Relaxed structures from a DFT study of these cases:
- W on Ga's site near the interface of amorphous Al2O3 on amorphous InGaZnO4
- W on Ga's site with added H near the interface of amorphous Al2O3 on amorphous InGaZnO4

They can include metastable forms and reference structures, such as a clean host or a free molecule. Learned potentials proposed many of the starting structures, and made any amorphous part.

A periodic cell (Al52Ga19HIn20O158WZn20, charge +3, net moment 1 μB), relaxed in r2SCAN:
271
Lattice="11 0 0 0 11 0 0 0 25.6374" pbc="T T T"
O 7.559 9.487 0.238
Ga 8.309 3.749 0.298
O 0.271 9.938 0.266
In 2.582 3.96 0.505
O 5.673 7.191 0.646
Zn 6.992 0.27 0.745
Zn 3.562 0.546 0.7
Ga 5.703 5.31 1.047
In 9.401 9.111 1.033
O 8.969 5.338 1.056
In 10.938 6.163 1.143
In 3.564 7.501 1.119
O 5.862 3.26 1.171
O 1.392 7.739 1.176
O 3.854 5.367 1.398
O 9.105 2.677 1.609
O 3.115 2.206 1.681
Zn 0.002 2.937 1.654
O 3.282 9.911 1.725
O 0.425 1.007 1.764
Zn 1.42 9.657 1.868
O 0.919 4.534 2.183
O 5.786 0.316 2.406
O 8.71 10.68 2.393
Ga 5.705 2.153 2.55
O 9.595 7.568 2.524
O 6.388 5.62 2.84
Zn 8.417 5.846 2.88
Ga 10.284 0.369 3.028
O 4.25 7.751 3.112
Ga 2.803 2.064 3.457
Zn 8.804 2.954 3.474
O 0.291 9.774 3.479
In 4.184 9.936 3.591
O 7.092 2.202 3.799
Zn 4.896 4.777 3.842
O 1.002 6.773 3.786
O 4.549 2.759 3.891
Ga 1.274 4.931 3.975
Ga 10.652 8.014 3.97
In 7.296 10.971 4.08
O 9.363 4.622 4.211
In 6.01 7.392 4.245
O 1.568 3.064 4.314
Zn 2.841 7.162 4.307
O 10.03 1.518 4.446
O 2.857 0.5 4.456
O 3.151 5.226 4.571
O 5.939 9.46 4.555
O 7.888 6.98 4.99
Zn 1.413 10.152 5.039
O 2.865 8.908 5.138
Ga 5.808 2.557 5.403
O 8.691 10.072 5.384
O 6.155 4.388 5.454
Zn 0.116 2.939 5.596
O 10.627 8.209 5.783
O 6.649 1.02 5.922
O 0.814 4.923 5.949
In 8.291 5.076 5.899
O 4.942 6.915 6.036
In 9.67 0.565 6.379
In 2.768 4.118 6.37
Zn 2.872 0.993 6.515
O 4.232 2.48 6.545
In 8.611 8.296 6.545
Zn 0.264 6.59 6.704
O 0.655 10.771 6.71
In 3.82 8.369 6.924
O 9.776 2.631 7.012
O 1.582 2.466 7.06
Zn 5.659 5.443 7.144
O 4.108 10.542 7.234
O 9.371 6.383 7.334
O 1.694 7.74 7.614
In 6.326 10.928 7.608
O 7.459 4.441 7.719
O 7.014 8.948 7.764
Ga 0.71 9.326 7.852
O 8.42 0.459 8.096
O 3.997 4.577 8.071
In 8.108 2.595 8.447
Ga 4.419 2.709 8.458
O 6.095 1.93 8.592
In 0.251 2.997 8.634
O 10.077 9.062 8.719
Zn 8.563 5.57 8.932
O 5.904 6.25 8.948
O 4.13 8.456 9.027
Ga 3.774 10.393 9.087
O 3.318 1.349 9.27
O 1.898 9.856 9.281
In 6.282 8.202 9.537
O 9.478 3.871 9.59
Zn 2.159 7.708 9.584
O 10.821 1.26 9.731
Ga 4.577 5.337 9.833
O 5.545 10.546 9.811
O 1.687 3.802 9.892
In 9.312 10.875 9.907
Zn 1.521 0.552 10.066
O 8.317 7.074 10.22
O 4.644 3.477 10.34
Ga 9.995 7.917 10.272
O 0.475 6.88 10.386
Zn 6.099 1.457 10.519
O 8.055 1.51 10.559
O 3.151 6.382 10.65
Ga 2.935 2.817 10.949
O 9.802 9.434 11.371
In 9.25 2.857 11.54
In 1.232 5.166 11.456
O 5.51 5.922 11.564
O 2.234 1.264 11.695
Zn 7.51 6.07 11.732
Ga 4.25 7.443 11.741
O 5.866 8.601 11.696
O 3.316 9.184 11.797
Zn 4.932 10.371 11.819
O 5.247 1.193 12.228
O 0.057 3.334 12.299
O 2.895 4.077 12.354
O 8.17 4.433 12.395
Zn 4.747 4.402 12.505
O 10.208 0.791 12.834
Ga 0.95 1.498 12.958
Ga 10.491 9.892 13.058
O 7.74 7.409 13.276
O 0.73 8.364 13.271
Ga 2.334 9.345 13.294
O 0.455 5.557 13.39
O 4.427 7.42 13.607
Ga 5.949 1.906 13.738
W 6.247 8.208 13.705
O 7.79 2.095 13.859
O 5.856 3.764 13.884
O 1.371 10.785 13.935
Al 0.069 3.968 14.082
Al 7.773 3.978 14.066
O 6.186 10.024 14.177
O 1.075 2.543 14.387
Al 0.635 6.963 14.359
O 9.479 9.895 14.573
H 4.219 5.068 14.723
O 9.451 3.765 14.844
In 9.288 1.037 14.916
O 3.084 9.168 15.007
O 7.467 5.465 15.12
O 2.084 6.644 15.3
O 5.32 1.396 15.425
O 10.25 7.145 15.402
Al 3.717 7.498 15.399
O 4.24 5.646 15.502
O 5.838 7.576 15.552
Al 1.952 10.378 15.75
Al 6.169 10.871 15.78
O 3.093 3.433 15.876
Al 9.88 8.859 15.929
O 0.638 4.284 16.031
Al 8.75 6.382 16.021
Al 1.435 2.489 16.125
Al 2.324 5.022 16.111
Al 5.946 5.685 16.054
O 7.819 0.224 16.293
O 2.286 0.971 16.313
O 0.461 9.568 16.398
O 10.572 1.854 16.471
Al 4.598 2.732 16.477
O 8.341 8.115 16.459
Al 9.838 3.539 16.702
O 5.806 4.037 16.838
O 5.554 9.679 16.901
Al 6.695 8.224 17.091
O 8.967 5.099 17.227
O 8.125 2.737 17.255
O 3.836 7.619 17.279
O 6.688 6.353 17.546
O 2.717 10.085 17.631
Al 7.346 4.236 17.721
Al 7.912 1.095 17.846
O 2.442 5.244 17.841
Al 4.18 9.241 17.91
O 4.292 1.895 17.972
O 1.559 2.576 18.061
Al 0.943 9.537 18.148
Al 2.637 1.011 18.184
O 10.348 3.484 18.529
Al 2.723 6.844 18.452
O 1.371 7.907 18.612
O 6.487 0.501 18.693
Al 10.91 1.764 18.704
Al 1.167 4.276 18.735
O 10.225 9.072 18.715
O 0.922 0.198 18.831
O 9.358 0.779 18.793
O 6.87 8.498 18.83
O 0.141 5.715 18.987
Al 9.493 5 19.32
Al 7.261 6.757 19.271
O 7.539 4.653 19.419
O 8.981 6.776 19.446
Al 10.703 7.412 19.384
Al 5.109 1.461 19.528
O 4.575 9.27 19.663
Al 9.477 10.289 19.747
O 3.346 0.801 19.908
Al 6.4 9.946 19.881
O 3.509 6.691 20.005
O 1.945 4.21 20.384
O 5.986 6.341 20.415
O 0.497 1.909 20.467
O 5.989 2.753 20.49
O 7.995 10.233 20.608
Al 1.008 0.187 20.758
Al 6.175 4.568 20.842
Al 4.891 7.718 20.827
O 5.559 0.302 20.931
O 2.056 9.72 20.863
O 9.829 4.645 21.028
Al 3.762 10.388 21.019
Al 2.991 5.444 21.139
O 0.121 7.447 21.1
O 10.466 10.395 21.144
Al 1.343 2.974 21.528
O 6.246 8.75 21.503
O 4.42 4.541 21.683
Al 1.671 8.165 21.832
Al 6.614 1.616 21.856
Al 0.102 5.75 21.904
O 3.642 8.295 22.034
O 1.881 6.285 22.213
Al 7.612 9.609 22.217
O 8.271 2.316 22.275
O 7.209 4.831 22.336
Al 8.871 4.152 22.436
O 2.74 2.426 22.522
O 1.032 0.48 22.565
O 0.541 3.99 22.687
O 3.881 10.911 22.815
Al 10.635 10.254 22.922
Al 4.171 3.342 22.955
O 9.094 9.076 23.041
O 7.007 0.098 23.071
O 5.625 2.359 23.166
O 9.819 5.911 23.164
O 0.803 8.879 23.32
Al 2.497 0.845 23.351
O 5.04 6.468 23.567
Al 6.589 5.774 23.709
Al 4.156 7.935 23.671
Al 9.298 7.449 23.792
Al 5.364 10.846 23.801
Al 8.71 1.699 23.895
O 10.025 0.542 24.224
O 9.346 3.516 24.213
O 7.59 7.174 24.209
O 5.37 9.137 24.28
Al 0.122 3.961 24.358
O 4.079 3.484 24.716
O 2.85 8.069 24.82
O 2.159 0.537 25.008
Al 5.732 2.645 25.043
Al 1.063 8.419 25.05
O 6.702 4.62 25.091
O 7.52 1.963 25.211
O 1.025 5.183 25.227
Al 6.561 8.226 25.216
O 5.219 0.819 25.294
O 10.287 7.679 25.253
O 0.631 2.611 25.377
Al 0.458 0.775 25.53

A periodic cell (Al52Ga19HIn20O158WZn20, charge +3, net moment 1 μB), relaxed in r2SCAN:
271
Lattice="11 0 0 0 11 0 0 0 25.6374" pbc="T T T"
O 7.569 9.49 0.229
Ga 8.319 3.751 0.309
O 0.284 9.928 0.257
In 2.588 3.942 0.524
Zn 7.003 0.271 0.749
Zn 3.579 0.533 0.713
O 5.693 7.185 0.663
In 9.408 9.107 1.031
Ga 5.703 5.299 1.07
O 8.984 5.33 1.081
In 3.581 7.504 1.111
O 5.858 3.247 1.177
In 10.955 6.154 1.167
O 1.404 7.732 1.176
O 3.852 5.37 1.385
O 9.104 2.665 1.613
O 3.118 2.183 1.704
Zn 0 2.917 1.652
O 3.296 9.886 1.727
O 0.426 0.99 1.762
Zn 1.428 9.653 1.867
O 0.937 4.497 2.185
O 5.789 0.303 2.403
O 8.718 10.67 2.399
O 9.587 7.573 2.522
Ga 5.706 2.141 2.561
O 6.384 5.589 2.865
Zn 8.421 5.842 2.904
Ga 10.292 0.358 3.038
O 4.261 7.726 3.118
Ga 2.807 2.032 3.487
Zn 8.799 2.932 3.482
O 0.301 9.763 3.483
In 4.186 9.915 3.608
O 0.955 6.73 3.744
O 7.091 2.174 3.811
O 4.55 2.741 3.905
Zn 4.909 4.753 3.898
Ga 1.272 4.892 3.983
Ga 10.643 8.011 3.968
In 7.298 10.953 4.083
O 9.352 4.593 4.233
Zn 2.788 7.141 4.215
O 1.577 3.036 4.348
In 6.002 7.358 4.277
O 2.871 0.466 4.473
O 10.037 1.504 4.459
O 5.951 9.428 4.549
O 3.15 5.227 4.585
O 7.902 6.954 4.974
Zn 1.435 10.151 5.044
O 2.838 8.843 5.115
Ga 5.777 2.514 5.431
O 8.692 10.061 5.398
O 6.142 4.339 5.503
Zn 0.098 2.945 5.628
O 10.624 8.195 5.781
O 6.641 0.99 5.934
O 0.81 4.913 5.935
In 8.251 5.047 5.905
O 5.03 6.849 6.121
In 9.672 0.554 6.394
In 2.766 4.102 6.383
In 8.608 8.273 6.539
O 4.195 2.442 6.556
Zn 2.829 0.954 6.676
Zn 0.242 6.563 6.689
O 0.678 10.76 6.726
In 3.784 8.261 6.892
O 9.752 2.61 7.04
O 1.536 2.501 7.103
O 4.149 10.396 7.165
Zn 5.644 5.363 7.277
O 9.358 6.356 7.331
O 1.667 7.702 7.604
In 6.311 10.878 7.603
O 7.451 4.429 7.754
O 7.017 8.899 7.771
Ga 0.693 9.301 7.858
O 8.402 0.429 8.105
O 3.959 4.526 8.127
Ga 4.346 2.643 8.495
In 8.079 2.564 8.457
O 6.055 1.894 8.609
In 0.248 2.989 8.694
O 10.047 9.047 8.71
Zn 8.606 5.526 8.941
O 3.235 1.159 8.982
O 4.121 8.349 9.015
Ga 3.756 10.269 9.008
O 5.867 6.091 9.165
O 1.873 9.787 9.298
In 6.26 8.103 9.498
O 9.476 3.839 9.614
Zn 2.092 7.657 9.567
O 10.859 1.215 9.744
O 5.495 10.485 9.808
In 9.319 10.872 9.911
Zn 1.61 0.588 10.016
O 1.656 3.812 10.009
Ga 4.49 5.202 10.01
O 8.241 7.027 10.196
Ga 9.899 7.897 10.25
O 4.519 3.321 10.36
O 0.379 6.867 10.37
Zn 6.076 1.436 10.529
O 8.043 1.506 10.553
O 3.043 6.349 10.66
Ga 2.889 2.983 11.203
O 9.68 9.387 11.372
In 1.084 5.21 11.5
In 9.216 2.842 11.579
Zn 7.271 5.959 11.614
O 2.291 1.315 11.686
Ga 4.166 7.408 11.706
O 5.838 8.512 11.692
Zn 4.804 10.346 11.706
O 5.293 5.805 11.765
O 3.246 9.159 11.768
O 5.302 1.082 12.258
O 0.027 3.329 12.331
O 8.181 4.481 12.39
O 2.789 4.237 12.546
O 10.246 0.725 12.785
Ga 0.973 1.432 12.954
Ga 10.431 9.836 13.026
O 7.577 7.312 13.216
Zn 4.431 4.774 13.348
O 0.689 8.363 13.296
Ga 2.324 9.302 13.321
O 0.315 5.581 13.431
O 4.343 7.578 13.586
Ga 5.995 1.911 13.705
W 6.082 8.41 13.691
O 7.855 2.071 13.761
O 5.941 3.745 13.944
H 7.694 6.625 13.947
O 1.443 10.792 13.938
Al 7.801 3.969 14.047
Al 0.074 3.954 14.12
O 6.334 10.074 14.278
O 1.014 2.468 14.395
Al 0.575 6.965 14.414
O 9.475 9.908 14.574
In 9.349 1.062 14.899
O 9.439 3.71 14.876
O 3.092 9.17 15.034
O 7.527 5.563 15.055
O 4.222 5.669 15.336
O 2.047 6.678 15.303
O 5.38 1.412 15.419
Al 3.695 7.463 15.408
O 10.216 7.183 15.484
O 5.838 7.586 15.459
Al 1.972 10.401 15.741
O 3.129 3.385 15.822
Al 5.882 5.665 15.945
Al 6.232 10.953 15.906
O 0.704 4.283 15.972
Al 2.48 5.029 16.003
Al 9.874 8.916 15.968
Al 1.466 2.505 16.116
Al 8.717 6.448 16.156
O 7.899 0.266 16.323
O 2.307 0.982 16.321
Al 4.633 2.739 16.447
O 0.469 9.617 16.393
O 10.584 1.853 16.512
O 8.31 8.199 16.472
Al 9.835 3.525 16.718
O 5.818 4.061 16.8
O 5.555 9.68 16.883
Al 6.657 8.214 17.068
O 8.976 5.088 17.234
O 8.121 2.762 17.292
O 3.876 7.625 17.283
O 6.734 6.35 17.447
O 2.736 10.101 17.634
Al 7.33 4.267 17.713
O 2.487 5.242 17.77
Al 7.961 1.124 17.883
O 4.333 1.908 17.95
Al 4.185 9.247 17.914
O 1.592 2.591 18.055
Al 0.97 9.56 18.136
Al 2.665 1.03 18.176
Al 2.733 6.835 18.417
O 10.379 3.498 18.523
O 1.393 7.922 18.581
O 6.505 0.494 18.654
Al 10.945 1.778 18.702
Al 1.209 4.298 18.684
O 10.242 9.09 18.687
O 0.945 0.21 18.838
O 9.387 0.805 18.837
O 6.821 8.465 18.812
O 0.17 5.731 18.947
Al 9.522 5.014 19.291
Al 7.263 6.738 19.25
O 7.527 4.702 19.404
O 8.996 6.793 19.377
Al 10.729 7.425 19.352
Al 5.139 1.476 19.511
O 4.576 9.289 19.664
Al 9.502 10.29 19.746
O 3.379 0.83 19.892
Al 6.406 9.932 19.873
O 3.506 6.697 19.983
O 1.955 4.226 20.358
O 5.98 6.349 20.401
O 0.517 1.915 20.471
O 6.017 2.766 20.477
O 8.01 10.195 20.581
Al 1.015 0.194 20.767
Al 6.174 4.581 20.848
Al 4.886 7.726 20.811
O 5.59 0.316 20.907
O 2.081 9.737 20.864
O 9.83 4.67 21.004
Al 3.78 10.425 21.003
Al 2.996 5.455 21.124
O 0.138 7.457 21.069
O 10.479 10.389 21.148
Al 1.358 2.996 21.513
O 6.242 8.755 21.495
O 4.422 4.547 21.678
Al 1.686 8.171 21.825
Al 6.627 1.628 21.86
Al 0.105 5.765 21.888
O 3.643 8.267 22.034
O 1.88 6.283 22.203
Al 7.619 9.606 22.206
O 8.287 2.325 22.277
O 7.218 4.841 22.336
Al 8.89 4.173 22.432
O 2.743 2.436 22.518
O 1.044 0.473 22.574
O 0.532 3.996 22.675
O 3.9 10.923 22.8
Al 10.644 10.25 22.928
Al 4.175 3.353 22.96
O 9.098 9.075 23.038
O 7.007 0.096 23.053
O 9.816 5.921 23.141
O 5.636 2.378 23.161
O 0.807 8.867 23.315
Al 2.511 0.851 23.351
O 5.046 6.448 23.588
Al 6.6 5.766 23.725
Al 4.163 7.916 23.67
Al 9.303 7.451 23.796
Al 5.375 10.832 23.8
Al 8.732 1.716 23.9
O 10.034 0.542 24.224
O 9.359 3.528 24.218
O 7.598 7.17 24.216
O 5.375 9.123 24.277
Al 0.14 3.954 24.357
O 4.08 3.472 24.722
O 2.856 8.062 24.815
O 2.18 0.532 25.01
Al 5.739 2.64 25.045
Al 1.069 8.404 25.047
O 6.714 4.614 25.106
O 7.53 1.963 25.207
O 1.03 5.175 25.236
Al 6.568 8.221 25.224
O 5.228 0.812 25.287
O 10.296 7.669 25.255
O 0.642 2.6 25.373
Al 0.474 0.764 25.528

A periodic cell (Al52Ga19HIn20O158WZn20, charge +4), relaxed in r2SCAN:
271
Lattice="11 0 0 0 11 0 0 0 25.6374" pbc="T T T"
O 7.571 9.502 0.228
Ga 8.325 3.762 0.303
O 0.289 9.938 0.252
In 2.599 3.953 0.518
O 5.683 7.189 0.634
Zn 7.019 0.288 0.75
Zn 3.592 0.536 0.706
In 9.412 9.12 1.022
Ga 5.712 5.309 1.059
O 8.988 5.341 1.075
In 3.584 7.51 1.108
O 5.873 3.265 1.169
In 10.959 6.164 1.163
O 1.411 7.741 1.177
O 3.862 5.373 1.404
O 9.116 2.674 1.606
Zn 0.008 2.933 1.645
O 3.143 2.192 1.699
O 3.291 9.899 1.729
O 0.441 1.004 1.759
Zn 1.425 9.662 1.866
O 0.944 4.512 2.184
O 5.777 0.317 2.401
O 8.708 10.697 2.38
Ga 5.678 2.156 2.544
O 9.58 7.59 2.517
O 6.387 5.617 2.854
Zn 8.419 5.861 2.892
Ga 10.284 0.382 3.018
O 4.261 7.744 3.117
Ga 2.801 2.049 3.476
Zn 8.784 2.956 3.465
O 0.286 9.782 3.477
In 4.183 9.934 3.603
O 7.076 2.198 3.788
O 0.937 6.746 3.75
O 4.54 2.768 3.9
Zn 4.888 4.783 3.857
Ga 1.268 4.912 3.981
Ga 10.628 8.033 3.966
In 7.288 10.976 4.063
O 9.347 4.609 4.229
Zn 2.77 7.167 4.19
O 1.583 3.057 4.35
In 5.997 7.381 4.277
O 10.03 1.525 4.443
O 2.866 0.491 4.481
O 3.144 5.258 4.586
O 5.939 9.457 4.566
O 7.897 6.976 4.967
Zn 1.416 10.178 5.033
O 2.818 8.866 5.103
Ga 5.786 2.551 5.405
O 8.673 10.072 5.38
O 6.133 4.378 5.481
Zn 0.088 2.961 5.607
O 10.612 8.211 5.785
O 6.673 1.042 5.928
O 0.804 4.92 5.94
In 8.232 5.066 5.89
O 5.038 6.885 6.134
In 9.657 0.571 6.362
In 2.768 4.11 6.368
In 8.593 8.29 6.526
Zn 2.85 0.977 6.62
O 4.215 2.463 6.556
Zn 0.223 6.569 6.676
O 0.651 10.772 6.719
In 3.75 8.27 6.873
O 9.752 2.623 7.03
O 1.546 2.502 7.089
O 4.151 10.411 7.152
Zn 5.631 5.38 7.261
O 9.335 6.374 7.33
O 1.649 7.709 7.604
In 6.304 10.89 7.554
O 7.422 4.435 7.744
O 7.017 8.927 7.779
Ga 0.676 9.306 7.837
O 8.399 0.439 8.082
O 3.96 4.542 8.121
In 8.065 2.568 8.427
Ga 4.352 2.65 8.496
O 6.048 1.866 8.623
In 0.249 3.01 8.66
O 10.038 9.051 8.711
Zn 8.572 5.542 8.922
O 3.239 1.174 8.994
O 4.077 8.357 9.002
Ga 3.732 10.289 8.984
O 5.861 6.117 9.177
O 1.851 9.816 9.285
In 6.198 8.14 9.473
O 9.468 3.863 9.578
Zn 2.077 7.674 9.569
O 10.829 1.272 9.787
O 5.461 10.441 9.844
In 9.32 10.871 9.871
Zn 1.587 0.625 9.989
O 1.645 3.82 10.007
Ga 4.469 5.215 9.982
O 8.208 7.035 10.215
Ga 9.877 7.893 10.238
O 4.514 3.35 10.356
O 0.372 6.888 10.39
Zn 6.102 1.378 10.527
O 8.053 1.499 10.543
O 3.037 6.348 10.662
Ga 2.885 2.993 11.195
O 9.615 9.382 11.354
In 9.285 2.83 11.494
In 1.071 5.214 11.503
Zn 7.28 5.902 11.57
O 2.31 1.31 11.673
Ga 4.127 7.386 11.744
Zn 4.639 10.409 11.702
O 5.318 5.841 11.781
O 5.777 8.592 11.801
O 3.193 9.11 11.794
O 5.273 1.093 12.246
O 0.041 3.337 12.325
O 8.198 4.449 12.367
O 2.801 4.252 12.545
O 10.297 0.693 12.803
Ga 1.029 1.387 12.983
Ga 10.354 9.803 12.998
Zn 4.451 4.756 13.342
O 7.632 7.435 13.296
O 0.64 8.378 13.331
O 0.282 5.585 13.437
Ga 2.283 9.289 13.354
O 4.388 7.561 13.606
Ga 5.982 1.894 13.694
O 7.844 2.001 13.747
W 6.166 8.349 13.658
O 5.978 3.74 13.942
Al 7.837 3.854 13.989
O 1.549 10.828 13.984
Al 0.08 3.941 14.105
H 7.601 6.245 14.246
O 6.376 10.03 14.248
O 1.051 2.48 14.383
Al 0.543 6.957 14.436
O 9.48 9.896 14.584
In 9.372 1.042 14.898
O 9.439 3.649 14.855
O 7.576 5.597 15.015
O 3.096 9.142 15.043
O 4.245 5.689 15.349
O 2.045 6.656 15.276
O 5.386 1.4 15.409
Al 3.669 7.458 15.403
O 5.925 7.603 15.409
O 10.235 7.185 15.567
O 3.154 3.398 15.811
Al 2.027 10.414 15.768
Al 6.253 10.937 15.865
O 0.699 4.272 15.97
Al 2.474 5.022 16.003
Al 5.873 5.683 15.993
Al 9.917 8.944 15.995
Al 1.486 2.498 16.112
O 7.911 0.235 16.312
O 2.365 1 16.337
Al 8.734 6.507 16.292
Al 4.646 2.734 16.445
O 0.505 9.646 16.4
O 10.619 1.833 16.499
O 8.346 8.263 16.509
Al 9.863 3.497 16.705
O 5.864 4.067 16.785
O 5.566 9.679 16.855
Al 6.696 8.27 17.08
O 8.951 5.028 17.189
O 8.143 2.696 17.281
O 3.917 7.615 17.27
O 6.804 6.403 17.391
O 2.767 10.098 17.628
Al 7.363 4.173 17.732
O 2.508 5.241 17.764
Al 7.976 1.067 17.883
Al 4.213 9.243 17.917
O 4.364 1.935 17.963
O 1.607 2.599 18.053
Al 1.006 9.564 18.145
Al 2.692 1.045 18.19
Al 2.768 6.831 18.417
O 10.379 3.483 18.514
O 1.424 7.914 18.558
O 6.513 0.467 18.657
Al 10.96 1.769 18.705
Al 1.23 4.295 18.683
O 10.276 9.086 18.683
O 0.978 0.218 18.836
O 9.411 0.777 18.827
O 6.831 8.467 18.822
O 0.18 5.72 18.909
Al 7.279 6.736 19.24
Al 9.542 5 19.286
O 9.018 6.784 19.288
Al 10.761 7.415 19.325
O 7.539 4.705 19.386
Al 5.162 1.469 19.521
O 4.593 9.285 19.665
Al 9.522 10.271 19.752
O 3.408 0.824 19.892
Al 6.418 9.93 19.893
O 3.526 6.696 19.986
O 1.96 4.236 20.359
O 5.996 6.345 20.382
O 0.528 1.919 20.468
O 6.045 2.766 20.469
O 8.029 10.185 20.585
Al 1.027 0.198 20.77
Al 4.906 7.722 20.824
O 2.084 9.737 20.846
O 5.612 0.316 20.916
Al 6.18 4.579 20.852
O 9.837 4.688 20.997
O 0.15 7.448 21.046
Al 3.788 10.409 21.012
Al 3.007 5.458 21.129
O 10.496 10.389 21.15
Al 1.364 3.002 21.515
O 6.261 8.752 21.499
O 4.433 4.543 21.667
Al 1.691 8.178 21.818
Al 6.648 1.632 21.863
Al 0.118 5.773 21.892
O 3.654 8.299 22.024
O 1.894 6.297 22.202
Al 7.633 9.611 22.217
O 8.304 2.337 22.276
O 7.23 4.852 22.327
Al 8.903 4.185 22.433
O 2.749 2.446 22.518
O 1.059 0.477 22.571
O 0.536 4.008 22.67
O 3.91 10.934 22.798
Al 10.656 10.257 22.933
Al 4.184 3.357 22.957
O 9.113 9.083 23.044
O 7.025 0.105 23.057
O 9.823 5.932 23.136
O 5.647 2.384 23.155
O 0.816 8.869 23.308
Al 2.523 0.861 23.352
O 5.056 6.469 23.532
Al 6.605 5.781 23.713
Al 4.171 7.935 23.663
Al 9.31 7.458 23.799
Al 5.387 10.849 23.799
Al 8.747 1.728 23.899
O 10.049 0.554 24.222
O 9.372 3.54 24.216
O 7.603 7.183 24.212
O 5.382 9.139 24.272
Al 0.152 3.965 24.357
O 4.093 3.489 24.716
O 2.864 8.066 24.81
O 2.19 0.539 25.008
Al 5.752 2.655 25.039
Al 1.078 8.411 25.044
O 6.718 4.628 25.092
O 7.541 1.978 25.202
O 1.041 5.188 25.233
Al 6.573 8.236 25.218
O 5.241 0.828 25.286
O 10.305 7.676 25.254
O 0.66 2.612 25.37
Al 0.486 0.775 25.525
